Relaxed surfaces of NdAlO3 (I4/mcm)

Miller indices refer to the conventional cell with roughly a = 5.3 Å, c = 7.6 Å. A slab's termination, or an adsorbate's site, needn't be the most stable one. Unless it was free, the lattice is the bulk crystal's, which may come from another functional.

A (100) slab (8 Al, 8 Nd and 24 O atoms), relaxed in r2SCAN with the first 16 atoms held:
40
Lattice="5.2926 0 0 0 7.5588 0 0 0 25.6863" pbc="T T F"
Al 0 0 11.52
O 0 1.89 11.52
Nd 2.646 1.89 11.52
Al 0 3.779 11.52
O 0 5.669 11.52
Nd 2.646 5.669 11.52
O 1.533 0 12.634
O 3.76 3.779 12.634
O 4.179 0 13.053
O 1.114 3.779 13.053
Al 2.646 0 14.166
Nd 0 1.89 14.166
O 2.646 1.89 14.166
Al 2.646 3.779 14.166
Nd 0 5.669 14.166
O 2.646 5.669 14.166
O 4.308 0 7.875
O 0.985 3.779 7.875
Nd 0 1.89 8.82
Nd 0 5.669 8.82
Al 2.849 0 8.944
O 2.646 1.89 8.866
Al 2.443 3.779 8.944
O 2.646 5.669 8.866
O 1.162 0 9.884
O 4.131 3.779 9.884
O 3.77 0 10.492
O 1.523 3.779 10.492
O 1.123 0 15.194
O 4.169 3.779 15.194
O 3.808 0 15.802
O 1.485 3.779 15.802
Al 0.203 0 16.742
Al 5.089 3.779 16.742
O 0 1.89 16.82
O 0 5.669 16.82
Nd 2.646 1.89 16.867
Nd 2.646 5.669 16.867
O 1.661 0 17.812
O 3.631 3.779 17.812

A (112) slab (8 Al, 8 Nd and 24 O atoms), relaxed in r2SCAN with the first 16 atoms held:
40
Lattice="5.3188 0 0 0 7.4848 0 0 0 26.1571" pbc="T T F"
O 2.894 1.871 11.538
Al 2.686 0 11.749
Nd 0.026 1.871 11.749
Al 2.686 3.742 11.749
Nd 0.026 5.614 11.749
O 2.477 5.614 11.959
O 4.028 0 13.079
O 1.369 0.296 13.079
O 1.369 3.446 13.079
O 4.028 3.742 13.079
O 0.261 5.614 14.198
Al 0.052 0 14.408
Nd 2.712 1.871 14.408
Al 0.052 3.742 14.408
Nd 2.712 5.614 14.408
O 5.163 1.871 14.619
O 3.608 3.712 8.049
O 1.727 0.054 8.062
O 0.129 5.579 8.881
Nd 2.637 5.572 8.992
Nd 2.695 1.842 9.079
O 5.231 1.847 9.136
Al 5.083 3.765 9.12
Al 0.251 7.443 9.123
O 1.409 3.725 10.222
O 3.916 7.264 10.199
O 4.099 3.981 10.597
O 1.21 7.469 10.629
O 1.528 3.759 15.528
O 3.957 7.246 15.56
O 1.328 0.017 15.935
O 4.14 3.963 15.958
O 2.826 1.896 17.022
Al 2.487 3.785 17.034
Al 2.974 7.462 17.037
Nd 0.043 1.9 17.078
Nd 0.101 5.656 17.165
O 2.609 5.649 17.276
O 4.448 0.03 18.108
O 1.01 3.688 18.095

A (310) slab (14 Al, 14 Nd and 42 O atoms), relaxed in r2SCAN with the first 26 atoms held:
70
Lattice="7.5588 0 0 -3.7794 8.3683 0 0 0 27.2356" pbc="T T F"
O 3.779 2.246 11.812
O -1.89 6.695 11.944
Al 0 6.695 11.944
O 1.89 6.695 11.944
Al 3.779 6.695 11.944
O 0 2.775 12.077
O 0 0.132 12.516
Nd -1.89 4.184 12.781
Nd 1.89 4.184 12.781
O 0 8.236 13.046
O 0 5.593 13.485
Al 0 1.674 13.618
O 1.89 1.674 13.618
Al 3.779 1.674 13.618
O 5.669 1.674 13.618
O 3.779 6.123 13.75
O 3.779 3.48 14.19
Nd -1.89 7.531 14.455
Nd 1.89 7.531 14.455
O 0 3.215 14.72
O 0 0.572 15.159
O -1.89 5.021 15.291
Al 0 5.021 15.291
O 1.89 5.021 15.291
Al 3.779 5.021 15.291
O 3.779 1.102 15.424
O 6.672 0.562 7.385
Nd 5.867 2.564 7.872
O 0.347 6.816 8.111
O -0.173 4.071 8.554
Al 0.143 0.155 8.683
O 4.019 4.415 8.651
O -1.914 8.259 8.677
Al -0.162 8.314 8.771
O 4.157 1.603 9.08
Nd 1.888 5.566 9.228
Nd -1.746 5.786 9.393
O -0.101 1.561 9.744
O 3.529 7.252 9.896
Al 3.828 3.362 10.202
Al 0.025 3.35 10.27
O 1.938 3.295 10.292
O 5.68 3.332 10.394
O -0.026 7.867 10.504
O 0.051 5.155 10.872
Nd 5.634 0.838 11.192
Nd 1.885 0.922 11.162
O 3.787 4.91 11.346
O -0.008 6.805 15.889
Nd 1.925 2.509 16.044
Nd 5.674 2.425 16.074
O 3.729 6.56 16.363
O 3.805 3.849 16.731
O 1.879 0.016 16.842
O 5.621 0.052 16.943
Al -0.048 8.354 17.034
Al 3.754 8.366 16.966
O 0.25 4.464 17.34
O 0.101 1.786 17.491
Nd -2.033 5.93 17.842
Nd 1.891 6.15 18.008
O 3.401 1.744 18.156
Al 3.942 3.402 18.464
Al -0.143 3.192 18.553
O 5.694 3.457 18.558
O -0.239 7.3 18.584
O 3.953 7.645 18.682
O 3.433 4.9 19.125
Nd 1.692 0.783 19.363
O 0.887 2.786 19.851

A (211) slab (10 Al, 10 Nd and 30 O atoms), relaxed in r2SCAN with the first 17 atoms held:
50
Lattice="5.3188 0 0 -2.5809 8.812 0 0 0 26.8138" pbc="T T F"
Al 2.686 0.818 11.713
O 4.028 2.022 12.278
Nd 0.078 6.428 12.278
O 2.529 6.618 12.367
O 1.369 1.896 12.546
Al 0.052 3.226 12.842
O -1.264 4.555 13.139
O 0.313 8.645 13.318
Nd 0.026 0.023 13.407
O 1.395 4.429 13.407
Al 2.738 5.633 13.972
Nd 2.712 2.431 14.536
O -1.238 6.837 14.536
O -0.156 2.622 14.626
O 1.421 6.711 14.804
Al 0.105 8.041 15.101
O 1.369 0.558 15.398
O 2.922 1.069 7.621
O -0.134 5.948 7.834
Nd 2.867 5.692 8.001
Al 2.715 2.514 8.491
O 1.479 3.761 8.504
O 4.095 3.556 8.839
O 2.901 7.856 8.76
Nd 0.063 8.044 8.857
Al 0.119 4.787 9.317
O 1.419 5.99 10.018
Nd 0.014 1.637 10.123
O 2.438 1.832 10.135
O -1.302 5.853 10.216
Al 2.731 7.248 10.582
O 1.423 8.583 10.856
O 0.267 3.817 11.008
O -1.229 8.431 11.094
Nd 2.702 4.071 11.253
O 2.953 4.652 15.519
O 4.029 0.444 15.614
Nd 0.098 4.756 15.77
Al 0.028 1.664 16.381
O 1.407 2.905 16.763
Nd 2.781 7.283 16.771
O -0.07 7.411 16.821
O 3.943 2.706 17.095
Al 2.774 4.108 17.255
O 1.485 5.391 17.716
O 0.281 0.511 17.802
O -1.264 5.346 17.85
Nd 2.638 0.69 17.973
Al 0.117 6.349 18.331
O 0.339 7.721 19.317
